Relaxed point defects in GaIn4As5 (R3m)

Each is one defect in a periodic cell, named by the atoms that it adds and removes. Nearby atoms may have rearranged, and its site needn't be the most stable one. Unless it was free, the lattice is the bulk crystal's, which may come from another functional.

One interstitial As atom (As36Ga7In28, charge +2, atomic moments summing to 0.5 μB), loosely relaxed in r2SCAN+rVV10:
71
Lattice="-8.4804 -7.3443 0 2.1201 -11.0164 0 0 -2.4481 17.3551" pbc="T T T"
Ga -4.218 -14.709 0.019
Ga -6.334 -11.036 0.014
Ga -2.108 -11.041 0.011
Ga -8.456 -7.365 0.013
Ga -4.21 -7.36 0.008
Ga 0.017 -7.365 0.014
Ga -2.102 -3.692 0.003
As -2.12 -11.036 2.448
As -4.218 -7.346 2.449
As -6.346 -18.367 2.456
As -4.233 -14.693 2.461
As -6.322 -11.017 2.465
As 0.013 -7.379 2.462
As -2.132 -3.662 2.45
In 0.01 -4.907 3.215
In 0.015 -12.238 3.331
In -6.333 -8.568 3.324
In -2.112 -8.601 3.326
In -4.234 -4.911 3.34
In -6.332 -15.932 3.352
In -4.213 -12.265 3.376
As 0.014 -4.914 5.936
As -6.358 -15.935 5.98
As -4.2 -12.275 6.004
As -0.028 -12.219 5.963
As -2.108 -8.675 5.955
As -6.26 -8.553 5.953
As -4.274 -4.884 5.974
In -2.236 -6.253 6.771
In 0.041 -2.301 6.767
In -4.244 -17.153 6.899
In -6.3 -13.51 6.892
In -2.071 -13.495 6.935
In -4.218 -9.856 6.927
In 0.038 -9.804 6.925
As -0.481 -4.635 8.505
As -4.293 -17.146 9.53
As -2.166 -13.468 9.55
As -6.381 -13.447 9.546
As -4.192 -9.773 9.545
As -0.044 -9.803 9.545
As -2.171 -6.192 9.573
As 0.045 -2.374 9.552
In -4.268 -14.703 10.498
In -6.278 -10.999 10.52
In -2.121 -11.041 10.52
In 0.018 -7.395 10.537
In -6.411 -18.231 10.583
In -4.403 -7.389 10.562
In -2.234 -3.605 10.619
As -4.235 -14.702 13.107
As -6.339 -11.021 13.124
As -2.117 -11.032 13.122
As 0.019 -7.36 13.136
As -4.222 -7.345 13.142
As -6.35 -18.38 13.165
As -2.094 -3.685 13.194
In -2.124 -15.92 14.043
In -4.225 -12.267 14.037
In -2.092 -8.596 14.031
In 0.053 -4.925 14.045
In -6.333 -15.924 14.054
In -0.002 -12.243 14.06
In -6.331 -8.593 14.051
As -6.351 -15.922 16.68
As -2.114 -15.921 16.667
As 0.006 -12.25 16.68
As -4.23 -12.245 16.663
As -6.347 -8.576 16.674
As -2.106 -8.572 16.657
As 0.014 -4.905 16.672

One interstitial As atom (As36Ga7In28, charge -2, atomic moments summing to 0.6 μB), loosely relaxed in r2SCAN+rVV10:
71
Lattice="-8.4804 -7.3443 0 2.1201 -11.0164 0 0 -2.4481 17.3551" pbc="T T T"
Ga -5.922 -11.072 0.016
Ga -8.374 -7.707 0.015
Ga -2.681 -3.567 0.079
As -4.296 -14.741 2.415
As -2.098 -11.016 2.418
As -4.253 -7.356 2.418
As -0.033 -7.298 2.382
As -6.353 -18.417 2.454
As -6.292 -11.031 2.453
As -2.2 -3.69 2.475
In -6.415 -15.94 3.3
In -4.192 -12.293 3.331
In -0.008 -12.26 3.349
In -2.111 -8.569 3.309
In 0.007 -4.88 3.284
In -6.338 -8.593 3.365
In -4.294 -4.936 3.37
As -6.396 -15.914 5.947
As -0.008 -4.861 5.937
As -4.221 -12.255 5.974
As -0.007 -12.24 5.99
As -6.36 -8.57 5.998
As -2.119 -8.548 5.953
As -4.264 -4.898 6.002
In -4.268 -17.136 6.891
In -6.368 -13.464 6.856
In -2.108 -13.476 6.929
In -4.217 -9.801 6.874
In -0.013 -9.797 6.899
In -2.108 -6.108 6.887
In 0 -2.447 6.918
As -4.251 -17.106 9.513
As -2.106 -13.455 9.548
As -6.378 -13.448 9.487
As -4.22 -9.771 9.493
As -0.001 -9.78 9.521
As -2.118 -6.065 9.517
As -0.019 -2.438 9.537
In -4.248 -14.659 10.44
In -6.34 -10.998 10.401
In -4.23 -7.324 10.413
In -0.009 -7.334 10.441
In -6.348 -18.353 10.451
In -2.112 -11.006 10.46
In -2.115 -3.651 10.568
As -6.327 -10.999 13.007
As -4.266 -7.306 13.034
As -6.362 -18.335 13.063
As -4.241 -14.662 13.057
As -2.097 -10.981 13.074
As -0.008 -7.316 13.058
As 0.021 -14.671 13.197
In -6.359 -15.892 14.007
In -4.212 -12.22 13.984
In -6.363 -8.576 13.966
In -2.145 -8.523 13.984
In -2.148 -15.919 14.088
In 0.02 -12.179 14.123
In 0.108 -4.895 14.08
As 0.16 -14.913 16.543
As -3.971 -12.236 16.619
As -6.47 -8.736 16.606
As -2.339 -8.345 16.624
As 0.5 -5.176 16.629
As -2.691 -16.009 16.659
As -6.442 -15.863 16.651
As 0.126 -11.767 16.698
Ga -4.571 -17.372 17.303
Ga -1.783 -13.441 17.309
Ga -4.264 -9.812 17.307
Ga -0.184 -9.453 17.26

One interstitial Ga atom (As35Ga8In28, charge +3), relaxed in r2SCAN+rVV10:
71
Lattice="-8.4804 -7.3443 0 2.1201 -11.0164 0 0 -2.4481 17.3551" pbc="T T T"
Ga -6.355 -6.132 1.752
As -6.343 -18.334 2.443
As -4.261 -14.736 2.428
As -6.351 -11.106 2.401
As -2.116 -11.032 2.413
As -4.234 -7.32 2.445
As -0.095 -7.305 2.409
As -2.051 -3.62 2.404
In 0 -4.898 3.421
In -6.523 -15.833 3.474
In -0.069 -12.275 3.476
In -4.214 -12.169 3.473
In -6.335 -8.735 3.463
In -2.053 -8.655 3.468
In -4.088 -4.816 3.476
As -6.362 -8.573 6.042
As -2.146 -8.56 6.049
As -0.005 -4.894 6.017
As -6.37 -15.909 6.052
As -4.243 -12.262 6.051
As 0.017 -12.219 6.056
As -4.247 -4.887 6.052
In -4.241 -17.147 6.937
In -2.11 -6.113 6.95
In -6.377 -13.468 6.957
In -2.096 -13.463 6.958
In -4.243 -9.814 6.959
In -0.012 -9.777 6.965
In 0.009 -2.467 6.954
As -4.246 -17.136 9.547
As -6.366 -13.465 9.56
As -2.118 -13.463 9.561
As -4.246 -9.792 9.565
As -0.006 -9.784 9.568
As -2.124 -6.115 9.555
As -0.001 -2.443 9.561
In -6.358 -18.363 10.446
In -4.235 -14.694 10.436
In -6.36 -11.026 10.444
In -2.116 -11.024 10.442
In -4.238 -7.346 10.44
In -2.111 -3.677 10.443
In 0 -7.344 10.451
As -6.389 -18.337 13.084
As -4.246 -14.678 13.061
As -0.006 -14.69 13.065
As -6.363 -11.051 13.078
As -2.117 -11.013 13.063
As -4.215 -7.324 13.078
As -0.006 -7.335 13.071
In -6.355 -8.58 13.777
In -0.008 -12.261 13.95
In -6.356 -15.892 13.953
In -2.127 -15.896 13.952
In -4.213 -12.245 13.955
In -2.1 -8.585 13.951
In -0.016 -4.903 13.96
As -6.391 -15.884 16.597
As -2.098 -15.881 16.598
As -4.234 -12.255 16.603
As -0.03 -12.211 16.597
As -6.359 -8.545 16.619
As -2.089 -8.535 16.594
As 0.002 -4.909 16.604
Ga -4.235 -17.02 17.269
Ga -6.341 -13.466 17.308
Ga -2.104 -13.467 17.31
Ga 2.019 -13.517 17.28
Ga -4.11 -9.847 17.286
Ga 0.008 -9.796 17.315
Ga -2.112 -6.114 17.311

One interstitial In atom (As35Ga7In29, charge +3), relaxed in r2SCAN+rVV10:
71
Lattice="-8.4804 -7.3443 0 2.1201 -11.0164 0 0 -2.4481 17.3551" pbc="T T T"
Ga -4.377 -14.802 0.085
Ga -6.181 -11.107 0.079
Ga -2.214 -10.966 0.136
Ga -8.375 -7.32 0.141
Ga -4.237 -7.346 0.079
Ga -0.007 -7.152 0.079
Ga -2.113 -3.775 0.137
As -6.37 -18.349 2.537
As -4.225 -14.66 2.485
As -6.393 -11 2.477
As -2.132 -11.007 2.535
As -0.003 -7.36 2.475
As -4.247 -7.336 2.492
As -2.134 -3.673 2.534
In -6.338 -15.894 3.398
In -4.267 -12.219 3.406
In -0.005 -12.245 3.42
In -6.352 -8.559 3.403
In -2.13 -8.558 3.411
In -4.25 -4.91 3.421
In -0.003 -4.917 3.401
As -6.358 -15.905 6.005
As -4.254 -12.236 6.01
As -0.004 -12.244 6.023
As -6.359 -8.57 6.007
As -2.119 -8.57 6.014
As -4.248 -4.894 6.025
As -0.005 -4.905 6.009
In -4.24 -17.148 6.899
In -6.36 -13.471 6.903
In -2.128 -13.466 6.899
In -4.235 -9.797 6.901
In 0.012 -9.797 6.892
In -2.12 -6.134 6.899
In 0.01 -2.459 6.888
As -4.248 -17.136 9.522
As -6.363 -13.464 9.522
As -2.149 -13.437 9.532
As -4.245 -9.788 9.522
As 0 -9.785 9.518
As -2.129 -6.158 9.532
As 0.031 -2.436 9.524
In -2.114 -3.683 10.217
In -6.363 -18.354 10.405
In -4.247 -14.704 10.397
In -6.337 -11.038 10.41
In -2.113 -10.994 10.408
In -4.263 -7.359 10.414
In 0.02 -7.353 10.407
As -6.319 -18.334 13.04
As -0.008 -14.668 13.001
As -4.291 -14.635 13.032
As -6.32 -10.983 13.045
As -2.178 -10.968 13.045
As -0.014 -7.388 13.043
As -4.258 -7.378 13.05
In -2.25 -15.967 13.872
In -0.009 -12.088 13.878
In 0.13 -4.968 13.881
In -6.353 -15.91 13.954
In -4.231 -12.235 13.992
In -6.369 -8.575 13.991
In -2.13 -8.55 13.987
In 0.004 -14.69 15.658
As -6.351 -15.909 16.598
As -4.245 -12.196 16.629
As -6.338 -8.586 16.627
As -2.159 -8.573 16.619
As -2.174 -15.906 16.667
As -0.009 -12.208 16.669
As 0.039 -4.922 16.676

As in place of one Ga atom (As36Ga6In28, charge +2), relaxed in r2SCAN+rVV10:
70
Lattice="-8.4804 -7.3443 0 2.1201 -11.0164 0 0 -2.4481 17.3551" pbc="T T T"
Ga -4.276 -14.643 0.049
As -8.47 -7.354 0.024
Ga -4.185 -7.4 0.045
Ga 0.021 -7.297 0.044
Ga -2.135 -11.095 0.051
Ga -6.276 -11.022 0.056
Ga -2.178 -3.696 0.052
As -6.359 -18.344 2.473
As -4.228 -14.665 2.472
As -6.365 -11.021 2.478
As -2.135 -10.998 2.473
As -4.229 -7.319 2.47
As -0.024 -7.324 2.468
As -2.119 -3.669 2.476
In -6.361 -15.837 3.37
In -0.044 -12.256 3.385
In -4.236 -12.231 3.412
In -6.302 -8.589 3.379
In -2.121 -8.564 3.405
In -4.235 -4.886 3.406
In -0.001 -4.892 3.409
As -6.367 -15.932 5.983
As -4.243 -12.24 6.019
As 0.016 -12.224 6
As -6.375 -8.556 5.994
As -2.135 -8.568 6.013
As -4.237 -4.887 6.015
As -0.006 -4.903 6.017
In -4.231 -17.135 6.908
In -6.356 -13.486 6.9
In -2.103 -13.458 6.91
In -4.251 -9.797 6.918
In -0.006 -9.786 6.919
In -2.121 -6.132 6.928
In 0.007 -2.459 6.915
As -4.246 -17.131 9.529
As -6.365 -13.471 9.524
As -2.118 -13.453 9.533
As -4.241 -9.79 9.543
As -0.006 -9.776 9.543
As -0.004 -2.444 9.537
As -2.136 -6.126 9.551
In -6.361 -18.359 10.419
In -4.233 -14.689 10.419
In -6.356 -11.029 10.413
In -2.109 -11.019 10.44
In -4.255 -7.354 10.443
In 0.002 -7.333 10.447
In -2.118 -3.679 10.419
As -6.345 -11.03 13.049
As -6.368 -18.334 13.054
As -4.239 -14.683 13.051
As -0.017 -14.701 13.056
As -2.112 -11.015 13.083
As -4.256 -7.351 13.084
As -0.008 -7.337 13.087
In 0.028 -12.264 13.926
In -6.389 -8.591 13.915
In 0.007 -4.875 13.93
In -6.348 -15.896 13.964
In -2.13 -15.924 13.962
In -4.222 -12.254 13.964
In -2.122 -8.573 13.966
As -6.379 -15.876 16.61
As -2.149 -15.94 16.609
As -4.205 -12.243 16.611
As -0.024 -12.229 16.615
As -6.357 -8.559 16.611
As -2.126 -8.556 16.609
As 0 -4.919 16.616

In in place of one As atom (As34Ga7In29, charge -2), loosely relaxed in r2SCAN+rVV10:
70
Lattice="-8.4804 -7.3443 0 2.1201 -11.0164 0 0 -2.4481 17.3551" pbc="T T T"
Ga -4.228 -14.686 0.025
Ga -6.351 -11.023 0.006
Ga -4.246 -7.362 0.024
Ga 0.006 -7.353 0.011
Ga -2.116 -3.68 0.013
As -6.363 -18.389 2.429
As -6.358 -11.017 2.447
As -2.092 -10.988 2.429
As -2.142 -3.667 2.448
As -4.246 -14.678 2.463
As -4.255 -7.349 2.468
As 0.004 -7.34 2.451
In -6.356 -15.952 3.344
In -4.201 -12.219 3.343
In -0.013 -4.885 3.349
In 0.002 -12.247 3.387
In -6.362 -8.586 3.393
In -2.111 -8.558 3.385
In -4.247 -4.903 3.388
As -6.363 -15.92 5.939
As -4.228 -12.227 5.937
As -0.006 -4.888 5.942
As 0 -12.242 6.006
As -6.357 -8.575 6.009
As -2.116 -8.553 6.001
As -4.247 -4.9 6.005
In -4.257 -17.139 6.926
In -6.348 -13.466 6.886
In -2.132 -13.465 6.925
In -4.22 -9.811 6.932
In 0.02 -9.79 6.92
In -2.098 -6.107 6.935
In 0.008 -2.471 6.937
As -4.228 -17.192 9.545
As -2.087 -13.576 9.546
As -0.125 -9.826 9.538
In -6.368 -13.453 9.557
As -4.191 -9.745 9.552
As -2.134 -6.098 9.554
As 0.044 -2.348 9.556
In -6.422 -18.281 10.409
In -2.169 -11.145 10.42
In -4.214 -7.333 10.448
In -2.018 -3.657 10.414
In -4.235 -14.755 10.477
In -6.32 -10.965 10.459
In -0.025 -7.392 10.467
As -6.368 -18.332 13.06
As -4.202 -14.72 13.128
As -6.356 -10.958 13.117
As -2.138 -11.031 13.067
As -0.059 -7.375 13.123
As -4.244 -7.339 13.09
As -2.102 -3.67 13.063
In -6.367 -15.897 13.992
In -2.081 -15.921 14.019
In -4.253 -12.26 13.982
In 0.01 -12.241 13.962
In -2.147 -8.603 14.03
In -6.369 -8.54 14.02
In 0.027 -4.912 13.967
As -6.365 -15.908 16.643
As -4.24 -12.239 16.634
As 0.012 -12.228 16.611
As -0.004 -4.904 16.619
As -2.11 -15.904 16.655
As -2.144 -8.578 16.669
As -6.367 -8.548 16.66
Ga -2.092 -13.457 17.345
Ga -8.471 -9.815 17.344

In in place of one As atom (As34Ga7In29, charge -1, atomic moments summing to 0.6 μB), loosely relaxed in r2SCAN+rVV10:
70
Lattice="-8.4804 -7.3443 0 2.1201 -11.0164 0 0 -2.4481 17.3551" pbc="T T T"
Ga -4.225 -14.689 0.016
Ga -6.346 -11.027 0.008
Ga -2.086 -11.019 -0.001
Ga -4.235 -7.363 0.026
Ga 0.006 -7.357 0.004
Ga -2.12 -3.681 0.017
As -6.364 -18.392 2.426
As -4.242 -14.682 2.45
As -6.359 -11.019 2.448
As -2.09 -10.999 2.436
As -0.006 -7.346 2.444
As -4.25 -7.349 2.468
As -2.147 -3.666 2.451
In -6.357 -15.949 3.306
In -4.204 -12.228 3.324
In -0.018 -4.892 3.328
In 0.007 -12.248 3.39
In -6.361 -8.583 3.377
In -2.116 -8.569 3.383
In -4.249 -4.905 3.379
As -6.361 -15.951 5.901
As -4.228 -12.249 5.921
As -0.018 -4.903 5.926
As 0.012 -12.247 6.014
As -6.359 -8.574 6
As -2.128 -8.58 6.007
As -4.248 -4.904 5.999
In -6.357 -13.504 6.804
In -4.253 -17.141 6.918
In -2.123 -13.471 6.906
In -4.245 -9.84 6.907
In 0.023 -9.792 6.909
In -2.108 -6.128 6.911
In 0.021 -2.489 6.913
As -4.253 -17.105 9.547
In -6.35 -13.484 9.482
As -2.026 -13.473 9.531
As -4.263 -9.841 9.543
As -0.025 -9.715 9.54
As -2.233 -6.121 9.536
As 0.048 -2.399 9.549
In -6.39 -18.3 10.428
In -2.101 -11.029 10.417
In -4.312 -7.391 10.44
In -2.045 -3.677 10.425
In -4.149 -14.636 10.502
In -0.105 -7.257 10.517
In -6.378 -10.989 10.604
As -6.362 -18.342 13.066
As -4.19 -14.715 13.134
As -2.122 -11.022 13.061
As -0.049 -7.365 13.142
As -4.242 -7.349 13.077
As -2.098 -3.671 13.064
As -6.354 -10.981 13.207
In -6.354 -15.901 13.991
In -2.07 -15.932 14.016
In -4.213 -12.267 14.011
In 0.012 -12.243 13.973
In -2.15 -8.606 14.034
In -6.362 -8.522 14.039
In 0.001 -4.916 14.018
As -6.362 -15.912 16.637
As -2.108 -15.909 16.649
As 0.01 -12.234 16.614
As -0.006 -4.906 16.649
As -4.229 -12.241 16.652
As -6.363 -8.555 16.669
As -2.139 -8.574 16.666
Ga -8.472 -9.815 17.345
